Relaxed structures: FrNaH2

Films of FrNaH2 with (100) faces were cut to different thicknesses. Each has the bulk's composition, and bare surfaces. Indices refer to the conventional cell of the ordered crystal (P4/nmm). The in-plane lattice was held at the bulk's, and all atoms relaxed.

FrNaH2 (P4/nmm), relaxed in r2SCAN+SOC:
{"group": "P4/nmm", "origin": 2, "cell": {"a": 4.548, "c": 9.035}, "sites": [["Fr", "2c", 0.25, 0.25, 0.6808], ["H", "2a", 0.25, 0.75, 0], ["H", "2c", 0.25, 0.25, 0.3289], ["Na", "2c", 0.25, 0.25, 0.0785]]}

The (100) surface of FrNaH2 (P4/nmm), 4.5 Å film, relaxed in HSE06:
8
Lattice="4.5597 0 0 0 9.0918 0 0 0 15.2473" pbc="T T F"
H 0 0.091 6.413
Fr 2.28 3.008 6.378
Na 2.28 8.213 6.648
H 2.28 6.017 6.94
H 0 3.074 8.307
Na 0 0.879 8.599
H 2.28 9.001 8.835
Fr 0 6.083 8.87

The (100) surface of FrNaH2 (P4/nmm), 4.5 Å film, relaxed in PBEsol:
8
Lattice="4.4946 0 0 0 8.9 0 0 0 15.2473" pbc="T T F"
H 0 0.108 6.428
Fr 2.247 2.929 6.405
Na 2.247 8.043 6.62
H 2.247 5.867 6.937
H 0 3.033 8.31
Na 0 0.857 8.627
Fr 0 5.971 8.842
H 2.247 8.792 8.82

The (100) surface of FrNaH2 (P4/nmm), 4.5 Å film, relaxed in r2SCAN:
8
Lattice="4.554 0 0 0 9.0435 0 0 0 15.2473" pbc="T T F"
H 0 0.091 6.422
Fr 2.277 2.979 6.374
Na 2.277 8.175 6.635
H 2.277 5.988 6.911
H 0 3.056 8.337
Na 0 0.868 8.612
H 2.277 8.952 8.825
Fr 0 6.065 8.873

The (100) surface of FrNaH2 (P4/nmm), 4.5 Å film, relaxed in r2SCAN+SOC:
8
Lattice="4.5478 0 0 0 9.0385 0 0 0 15.2473" pbc="T T F"
H 0 0.095 6.422
Fr 2.274 2.978 6.376
Na 2.274 8.172 6.633
H 2.274 5.982 6.912
H 0 3.057 8.335
Na 0 0.867 8.614
H 2.274 8.943 8.826
Fr 0 6.061 8.871

The (100) surface of FrNaH2 (P4/nmm), 9.0 Å film, relaxed in HSE06:
16
Lattice="4.5597 0 0 0 9.0918 0 0 0 19.7419" pbc="T T F"
H 0 0.118 6.392
Fr 2.28 2.924 6.426
Na 2.28 8.174 6.537
H 2.28 5.979 6.742
H 0 2.974 8.528
Na 0 0.697 8.691
H 2.28 9.033 8.74
Fr 0 6.162 8.787
H 0 0.059 11.001
Fr 2.28 2.93 10.955
Na 2.28 8.395 11.051
H 2.28 6.118 11.214
H 0 3.113 13
Na 0 0.918 13.205
Fr 0 6.167 13.316
H 2.28 8.974 13.35

The (100) surface of FrNaH2 (P4/nmm), 9.0 Å film, relaxed in PBEsol:
16
Lattice="4.4946 0 0 0 8.9 0 0 0 19.7419" pbc="T T F"
H 0 0.141 6.419
Fr 2.247 2.871 6.486
Na 2.247 8.014 6.536
H 2.247 5.837 6.789
H 0 2.948 8.544
Na 0 0.697 8.702
H 2.247 8.851 8.746
Fr 0 6.034 8.805
Fr 2.247 2.866 10.937
H 0 0.049 10.996
Na 2.247 8.203 11.04
H 2.247 5.952 11.198
H 0 3.063 12.953
Na 0 0.886 13.206
Fr 0 6.029 13.256
H 2.247 8.759 13.323

The (100) surface of FrNaH2 (P4/nmm), 9.0 Å film, relaxed in r2SCAN:
16
Lattice="4.554 0 0 0 9.0435 0 0 0 19.7419" pbc="T T F"
H 0 0.096 6.404
Fr 2.277 2.899 6.417
Na 2.277 8.129 6.538
H 2.277 5.939 6.731
H 0 2.948 8.53
Na 0 0.683 8.691
H 2.277 8.988 8.74
Fr 0 6.125 8.803
Fr 2.277 2.918 10.939
H 0 0.055 11.002
Na 2.277 8.36 11.051
H 2.277 6.095 11.212
H 0 3.105 13.011
Na 0 0.914 13.204
Fr 0 6.144 13.325
H 2.277 8.947 13.338

The (100) surface of FrNaH2 (P4/nmm), 9.0 Å film, relaxed in r2SCAN+SOC:
16
Lattice="4.5478 0 0 0 9.0385 0 0 0 19.7419" pbc="T T F"
H 0 0.099 6.403
Fr 2.274 2.9 6.421
Na 2.274 8.126 6.536
H 2.274 5.932 6.733
H 0 2.951 8.53
Na 0 0.685 8.692
H 2.274 8.978 8.74
Fr 0 6.122 8.799
Fr 2.274 2.917 10.943
H 0 0.06 11.002
Na 2.274 8.353 11.05
H 2.274 6.087 11.212
H 0 3.107 13.009
Na 0 0.913 13.206
Fr 0 6.138 13.321
H 2.274 8.939 13.339

The (100) surface of FrNaH2 (P4/nmm), 13.5 Å film, relaxed in HSE06:
24
Lattice="4.5597 0 0 0 9.0918 0 0 0 24.2365" pbc="T T F"
H 0 0.129 6.355
Fr 2.28 2.913 6.412
Na 2.28 8.165 6.492
H 2.28 5.967 6.677
H 0 2.953 8.553
Na 0 0.674 8.654
Fr 0 6.144 8.746
H 2.28 9.044 8.697
Fr 2.28 2.883 10.946
H 0 0.013 10.97
Na 2.28 8.359 10.984
H 2.28 6.081 11.085
H 0 3.01 13.151
Na 0 0.733 13.252
Fr 0 6.209 13.29
H 2.28 9.079 13.266
H 0 0.048 15.54
Fr 2.28 2.947 15.491
Na 2.28 8.417 15.582
H 2.28 6.139 15.684
H 0 3.125 17.56
Na 0 0.927 17.744
Fr 0 6.179 17.824
H 2.28 8.963 17.882

The (100) surface of FrNaH2 (P4/nmm), 13.5 Å film, relaxed in PBEsol:
24
Lattice="4.4946 0 0 0 8.9 0 0 0 24.2365" pbc="T T F"
H 0 0.185 6.41
Fr 2.247 2.872 6.519
Na 2.247 8.024 6.519
H 2.247 5.853 6.752
H 0 2.944 8.62
Na 0 0.694 8.703
H 2.247 8.877 8.728
Fr 0 6.036 8.786
H 0 0.021 10.982
Fr 2.247 2.837 10.972
Na 2.247 8.175 10.994
H 2.247 5.927 11.098
H 0 2.973 13.139
Na 0 0.725 13.242
Fr 0 6.063 13.264
H 2.247 8.879 13.254
H 0 0.023 15.508
Fr 2.247 2.864 15.451
Na 2.247 8.206 15.533
H 2.247 5.956 15.616
H 0 3.047 17.485
Na 0 0.876 17.718
Fr 0 6.028 17.718
H 2.247 8.715 17.827

The (100) surface of FrNaH2 (P4/nmm), 13.5 Å film, relaxed in r2SCAN:
24
Lattice="4.554 0 0 0 9.0435 0 0 0 24.2365" pbc="T T F"
H 0 0.12 6.365
Fr 2.277 2.893 6.408
Na 2.277 8.13 6.491
H 2.277 5.938 6.662
H 0 2.933 8.558
Na 0 0.666 8.659
H 2.277 9 8.699
Fr 0 6.114 8.754
Fr 2.277 2.871 10.943
H 0 0.007 10.972
Na 2.277 8.322 10.986
H 2.277 6.058 11.087
H 0 2.986 13.15
Na 0 0.721 13.251
Fr 0 6.173 13.293
H 2.277 9.036 13.265
H 0 0.043 15.538
Fr 2.277 2.93 15.483
Na 2.277 8.377 15.578
H 2.277 6.111 15.679
H 0 3.105 17.574
Na 0 0.913 17.746
Fr 0 6.151 17.828
H 2.277 8.923 17.871

The (100) surface of FrNaH2 (P4/nmm), 13.5 Å film, relaxed in r2SCAN+SOC:
24
Lattice="4.5478 0 0 0 9.0385 0 0 0 24.2365" pbc="T T F"
H 0 0.12 6.368
Fr 2.274 2.89 6.415
Na 2.274 8.124 6.491
H 2.274 5.93 6.666
H 0 2.933 8.561
Na 0 0.666 8.661
H 2.274 8.99 8.699
Fr 0 6.108 8.753
Fr 2.274 2.869 10.945
H 0 0.013 10.973
Na 2.274 8.313 10.986
H 2.274 6.048 11.085
H 0 2.99 13.151
Na 0 0.725 13.251
Fr 0 6.17 13.291
H 2.274 9.026 13.264
H 0 0.048 15.537
Fr 2.274 2.931 15.484
Na 2.274 8.372 15.575
H 2.274 6.106 15.675
H 0 3.109 17.571
Na 0 0.915 17.746
Fr 0 6.148 17.822
H 2.274 8.919 17.869

The (100) surface of FrNaH2 (P4/nmm), 18.0 Å film, relaxed in HSE06:
32
Lattice="4.5597 0 0 0 9.0918 0 0 0 28.7311" pbc="T T F"
H 0 0.139 6.325
Fr 2.28 2.915 6.389
Na 2.28 8.168 6.46
H 2.28 5.97 6.638
H 0 2.954 8.539
Na 0 0.675 8.625
Fr 0 6.145 8.71
H 2.28 9.046 8.666
H 0 0.014 10.938
Fr 2.28 2.875 10.931
Na 2.28 8.352 10.949
H 2.28 6.074 11.034
H 2.28 0.008 13.227
Na 0 0.71 13.219
H 0 2.986 13.175
Fr 0 6.187 13.255
Fr 2.28 2.904 15.476
Na 2.28 8.382 15.512
H 0 9.084 15.504
H 2.28 6.106 15.556
H 0 3.018 17.697
Na 0 0.74 17.782
Fr 0 6.217 17.8
H 2.28 9.077 17.793
Fr 2.28 2.946 20.021
H 0 0.045 20.065
Na 2.28 8.417 20.106
H 2.28 6.138 20.193
H 0 3.122 22.093
Na 0 0.923 22.271
Fr 0 6.176 22.342
H 2.28 8.953 22.407

The (100) surface of FrNaH2 (P4/nmm), 18.0 Å film, relaxed in PBEsol:
32
Lattice="4.4946 0 0 0 8.9 0 0 0 28.7311" pbc="T T F"
H 0 0.192 6.408
Fr 2.247 2.874 6.523
Na 2.247 8.027 6.515
H 2.247 5.855 6.743
H 0 2.945 8.635
Na 0 0.695 8.703
H 2.247 8.881 8.725
Fr 0 6.038 8.78
H 0 0.028 10.978
Fr 2.247 2.835 10.983
Na 2.247 8.172 10.989
H 2.247 5.923 11.075
H 2.247 0.003 13.24
Na 0 0.713 13.236
H 0 2.96 13.196
Fr 0 6.056 13.261
Fr 2.247 2.844 15.47
H 2.247 5.94 15.535
Na 2.247 8.187 15.495
H 0 8.897 15.491
Na 0 0.728 17.742
H 0 2.977 17.656
Fr 0 6.065 17.748
H 2.247 8.872 17.753
H 0 0.019 20.006
Fr 2.247 2.862 19.951
Na 2.247 8.205 20.028
H 2.247 5.955 20.097
H 0 3.045 21.989
Na 0 0.873 22.216
Fr 0 6.026 22.208
H 2.247 8.708 22.323

The (100) surface of FrNaH2 (P4/nmm), 18.0 Å film, relaxed in r2SCAN:
32
Lattice="4.554 0 0 0 9.0435 0 0 0 28.7311" pbc="T T F"
H 0 0.131 6.34
Fr 2.277 2.897 6.391
Na 2.277 8.136 6.463
H 2.277 5.944 6.628
H 0 2.936 8.55
Na 0 0.669 8.635
Fr 0 6.117 8.721
H 2.277 9.005 8.672
H 0 0.01 10.943
Fr 2.277 2.866 10.933
H 2.277 6.053 11.037
Na 2.277 8.317 10.955
H 2.277 0.013 13.229
Na 0 0.7 13.221
H 0 2.963 13.176
Fr 0 6.154 13.258
Fr 2.277 2.889 15.473
Na 2.277 8.344 15.511
H 0 9.03 15.502
H 2.277 6.08 15.556
H 0 2.991 17.694
Na 0 0.726 17.776
Fr 0 6.178 17.799
H 2.277 9.034 17.788
Fr 2.277 2.926 20.01
H 0 0.038 20.059
Na 2.277 8.375 20.096
H 2.277 6.108 20.182
H 0 3.1 22.104
Na 0 0.907 22.268
Fr 0 6.147 22.34
H 2.277 8.912 22.391

The (100) surface of FrNaH2 (P4/nmm), 18.0 Å film, relaxed in r2SCAN+SOC:
32
Lattice="4.5478 0 0 0 9.0385 0 0 0 28.7311" pbc="T T F"
H 0 0.13 6.341
Fr 2.274 2.893 6.397
Na 2.274 8.129 6.462
H 2.274 5.934 6.629
Na 0 0.668 8.637
H 0 2.934 8.552
Fr 0 6.109 8.719
H 2.274 8.994 8.671
H 0 0.014 10.944
Fr 2.274 2.862 10.934
H 2.274 6.041 11.036
Na 2.274 8.307 10.954
H 2.274 0.005 13.228
Na 0 0.703 13.221
H 0 2.966 13.177
Fr 0 6.149 13.257
Fr 2.274 2.89 15.474
Na 2.274 8.336 15.51
H 0 9.033 15.503
H 2.274 6.072 15.554
H 0 2.997 17.696
Na 0 0.732 17.777
Fr 0 6.177 17.797
H 2.274 9.025 17.788
Fr 2.274 2.929 20.012
H 0 0.044 20.06
Na 2.274 8.371 20.094
H 2.274 6.104 20.179
H 0 3.104 22.102
Na 0 0.91 22.269
Fr 0 6.145 22.334
H 2.274 8.909 22.39
